Relaxed point defects in Fe2Ga3 (P-3m1)

Each is one defect in a periodic cell, named by the atoms that it adds and removes. Nearby atoms may have rearranged, and its site needn't be the most stable one. Unless it was free, the lattice is the bulk crystal's, which may come from another functional.

One Fe vacancy (Fe27Ga42, net moment 2.8 μB), relaxed in r2SCAN:
69
Lattice="4.1473 0 -9.8753 2.0736 10.7749 0 8.2945 -7.1833 0" pbc="T T T"
Ga 12.441 -6.961 -9.857
Ga 10.56 -3.699 -9.862
Ga 6.03 3.478 -9.861
Ga 8.339 -0.041 -9.831
Ga 12.462 0.058 -9.839
Ga 10.308 3.58 -9.832
Ga 8.295 7.184 -9.836
Fe 10.404 -1.258 -9.358
Fe 6.183 -1.163 -9.358
Fe 8.223 2.399 -9.356
Fe 12.479 2.457 -9.358
Fe 6.212 5.933 -9.356
Fe 10.42 6.007 -9.355
Ga 10.398 -5.958 -7.996
Ga 8.309 -2.402 -7.962
Ga 12.449 -2.432 -8.001
Ga 6.185 1.21 -8.001
Ga 10.371 1.199 -7.977
Ga 8.286 4.784 -7.961
Ga 6.221 8.394 -7.97
Ga 6.239 -1.199 -6.839
Ga 10.386 -1.195 -6.839
Ga 4.149 2.398 -6.841
Ga 8.291 2.379 -6.84
Ga 12.434 2.41 -6.839
Ga 6.213 6.008 -6.837
Ga 10.36 5.971 -6.834
Fe 6.22 1.195 -5.466
Fe 10.368 1.197 -5.453
Fe 4.152 4.788 -5.463
Fe 6.222 8.393 -5.451
Fe 10.361 -5.98 -5.443
Fe 8.303 -2.405 -5.433
Fe 8.293 4.789 -5.431
Ga 6.218 -3.589 -4.936
Ga 10.38 -3.591 -4.927
Ga 4.145 0.012 -4.929
Ga 8.293 -0.004 -4.932
Ga 6.217 3.587 -4.927
Ga 10.369 3.591 -4.929
Ga 4.151 7.183 -4.942
Fe 8.298 -4.786 -4.411
Fe 6.217 -1.193 -4.424
Fe 10.373 -1.194 -4.424
Fe 4.148 2.396 -4.399
Fe 8.293 2.392 -4.428
Fe 6.217 5.982 -4.42
Fe 4.151 9.577 -4.425
Ga 4.161 -2.411 -3.026
Ga 8.299 -2.436 -3.016
Ga 2.042 1.216 -3.016
Ga 6.216 1.199 -3.029
Ga 10.376 1.213 -3.029
Ga 4.13 4.782 -3.026
Ga 8.325 4.812 -3.014
Ga 6.236 -1.187 -1.904
Ga 4.15 2.382 -1.896
Ga 8.279 2.398 -1.905
Ga 2.064 6.016 -1.902
Ga 6.199 5.96 -1.899
Ga 4.179 9.577 -1.904
Ga 8.295 -4.792 -1.657
Fe 8.305 -2.282 -0.564
Fe 2.168 1.129 -0.562
Fe 8.193 4.738 -0.563
Fe 4.201 -2.444 -0.506
Fe 6.224 1.198 -0.513
Fe 4.075 4.772 -0.502
Fe 2.094 8.455 -0.51

One Ga vacancy (Fe28Ga41, net moment 0.1 μB), relaxed in r2SCAN:
69
Lattice="4.1473 0 -9.8753 2.0736 10.7749 0 8.2945 -7.1833 0" pbc="T T T"
Ga 6.234 3.588 -9.865
Ga 8.298 7.183 -9.865
Ga 6.217 10.772 -9.864
Ga 8.288 0.015 -9.797
Ga 12.438 -0.012 -9.798
Ga 10.365 3.583 -9.795
Fe 12.444 -4.787 -9.4
Fe 6.219 -1.201 -9.355
Fe 10.36 -1.198 -9.354
Fe 12.44 2.387 -9.355
Fe 6.231 5.986 -9.354
Fe 10.362 5.984 -9.35
Fe 8.291 2.396 -9.333
Ga 10.362 1.197 -7.956
Ga 10.55 -5.878 -7.921
Ga 12.44 -2.613 -7.922
Ga 8.316 -2.42 -7.948
Ga 6.037 1.306 -7.923
Ga 8.266 4.779 -7.95
Ga 6.228 8.407 -7.948
Ga 6.26 -1.17 -6.839
Ga 10.406 -1.194 -6.836
Ga 8.279 2.363 -6.832
Ga 12.416 2.423 -6.837
Ga 10.365 5.937 -6.835
Ga 6.183 6.004 -6.838
Fe 4.147 2.391 -6.371
Fe 10.283 -6.027 -5.519
Fe 6.294 1.142 -5.517
Fe 4.155 4.879 -5.519
Fe 8.339 -2.428 -5.428
Fe 10.368 1.196 -5.432
Fe 8.244 4.768 -5.424
Fe 6.228 8.434 -5.429
Ga 10.546 -3.693 -5.034
Ga 4.142 0.201 -5.036
Ga 6.048 3.486 -5.037
Ga 6.221 -3.593 -4.933
Ga 8.321 -0.032 -4.866
Ga 10.327 3.584 -4.86
Ga 4.161 7.22 -4.871
Fe 8.338 -4.756 -4.407
Fe 10.384 -1.255 -4.41
Fe 6.17 -1.177 -4.414
Fe 8.236 2.408 -4.41
Fe 6.226 5.931 -4.412
Fe 4.189 9.617 -4.41
Ga 2.115 1.222 -3.067
Ga 6.184 1.211 -3.067
Ga 4.149 4.748 -3.066
Ga 4.155 -2.389 -3.019
Ga 8.3 -2.402 -3.017
Ga 10.371 1.2 -3.019
Ga 8.274 4.779 -3.016
Ga 8.288 -4.814 -1.905
Ga 6.238 -1.186 -1.892
Ga 4.154 2.394 -1.897
Ga 8.276 2.373 -1.889
Ga 2.088 5.981 -1.892
Ga 6.204 5.995 -1.892
Ga 4.151 9.599 -1.893
Fe 4.146 -2.376 -0.5
Fe 8.305 -2.396 -0.478
Fe 2.073 1.193 -0.492
Fe 6.222 1.191 -0.522
Fe 4.159 4.788 -0.516
Fe 8.278 4.781 -0.476
Fe 2.068 8.373 -0.498
Ga 6.216 -3.59 -0.005
